Relaxed structures: Ir2Ni

In Ir2Ni, every Ni atom was replaced by Ru, Rh or Pt. Each began in the structure of Ir2Ni, and the atoms and the lattice relaxed within its symmetry.

Ir2Ni (Immm), relaxed in SG4 (VASP):
{"group": "Immm", "cell": {"a": 2.69, "b": 3.678, "c": 7.826}, "sites": [["Ir", "4i", 0, 0, 0.3346], ["Ni", "2a", 0, 0, 0]]}

Ir2Ni (Immm), relaxed in AM05 (Quantum ESPRESSO):
{"group": "Immm", "cell": {"a": 2.684, "b": 3.67, "c": 7.816}, "sites": [["Ir", "4i", 0, 0, 0.3347], ["Ni", "2a", 0, 0, 0]]}

Ir2Ni (Immm), relaxed in r2SCAN+SOC (our DFT code):
{"group": "Immm", "cell": {"a": 2.702, "b": 3.69, "c": 7.856}, "sites": [["Ir", "4i", 0, 0, 0.3348], ["Ni", "2a", 0, 0, 0]]}

Ir2Ni (Immm), relaxed in HSE06 (our DFT code):
{"group": "Immm", "cell": {"a": 2.699, "b": 3.655, "c": 7.82}, "sites": [["Ir", "4i", 0, 0, 0.3355], ["Ni", "2a", 0, 0, 0]]}

Ir2Ru (Immm), relaxed in r2SCAN+SOC (our DFT code):
{"group": "Immm", "cell": {"a": 2.702, "b": 3.824, "c": 8.115}, "sites": [["Ir", "4i", 0, 0, 0.3347], ["Ru", "2a", 0, 0, 0]]}

Ir2Ru (Immm), relaxed in HSE06 (our DFT code):
{"group": "Immm", "cell": {"a": 2.686, "b": 3.8, "c": 8.065}, "sites": [["Ir", "4i", 0, 0, 0.3349], ["Ru", "2a", 0, 0, 0]]}

Ir2Rh (Immm), relaxed in r2SCAN+SOC (our DFT code):
{"group": "Immm", "cell": {"a": 2.709, "b": 3.832, "c": 8.118}, "sites": [["Ir", "4i", 0, 0, 0.3317], ["Rh", "2a", 0, 0, 0]]}

Ir2Pt (Immm), relaxed in SG4 (VASP):
{"group": "Immm", "cell": {"a": 2.738, "b": 3.845, "c": 8.174}, "sites": [["Ir", "4i", 0, 0, 0.3308], ["Pt", "2a", 0, 0, 0]]}

Ir2Pt (Immm), relaxed in AM05 (Quantum ESPRESSO):
{"group": "Immm", "cell": {"a": 2.732, "b": 3.84, "c": 8.163}, "sites": [["Ir", "4i", 0, 0, 0.3307], ["Pt", "2a", 0, 0, 0]]}

Ir2Pt (Immm), relaxed in r2SCAN+SOC (our DFT code):
{"group": "Immm", "cell": {"a": 2.754, "b": 3.863, "c": 8.216}, "sites": [["Ir", "4i", 0, 0, 0.3304], ["Pt", "2a", 0, 0, 0]]}

Ir2Pt (Immm), relaxed in HSE06 (our DFT code):
{"group": "Immm", "cell": {"a": 2.752, "b": 3.834, "c": 8.158}, "sites": [["Ir", "4i", 0, 0, 0.3302], ["Pt", "2a", 0, 0, 0]]}

Ir2Pt (Immm), held on the lattice of Ir2Ni, relaxed in r2SCAN (our DFT code):
{"group": "Immm", "cell": {"a": 2.703, "b": 3.686, "c": 7.85}, "sites": [["Ir", "4i", 0, 0, 0.332], ["Pt", "2a", 0, 0, 0]]}

Ir2Pt (Immm), held on the lattice of Ir2Ni, relaxed in PBEsol (our DFT code):
{"group": "Immm", "cell": {"a": 2.69, "b": 3.677, "c": 7.823}, "sites": [["Ir", "4i", 0, 0, 0.332], ["Pt", "2a", 0, 0, 0]]}

Ir2Pt (Immm), held on the lattice of Ir2Ni, relaxed in r2SCAN+SOC (our DFT code):
{"group": "Immm", "cell": {"a": 2.702, "b": 3.69, "c": 7.856}, "sites": [["Ir", "4i", 0, 0, 0.3319], ["Pt", "2a", 0, 0, 0]]}

Ir2Pt (Immm), held on the lattice of Ir2Ni, relaxed in HSE06 (our DFT code):
{"group": "Immm", "cell": {"a": 2.698, "b": 3.655, "c": 7.82}, "sites": [["Ir", "4i", 0, 0, 0.3318], ["Pt", "2a", 0, 0, 0]]}

Ir2Pt (Immm), held on the lattice of Ir2Ni, relaxed in LDA (SIESTA):
{"group": "Immm", "cell": {"a": 2.679, "b": 3.634, "c": 7.792}, "sites": [["Ir", "4i", 0, 0, 0.3321], ["Pt", "2a", 0, 0, 0]]}
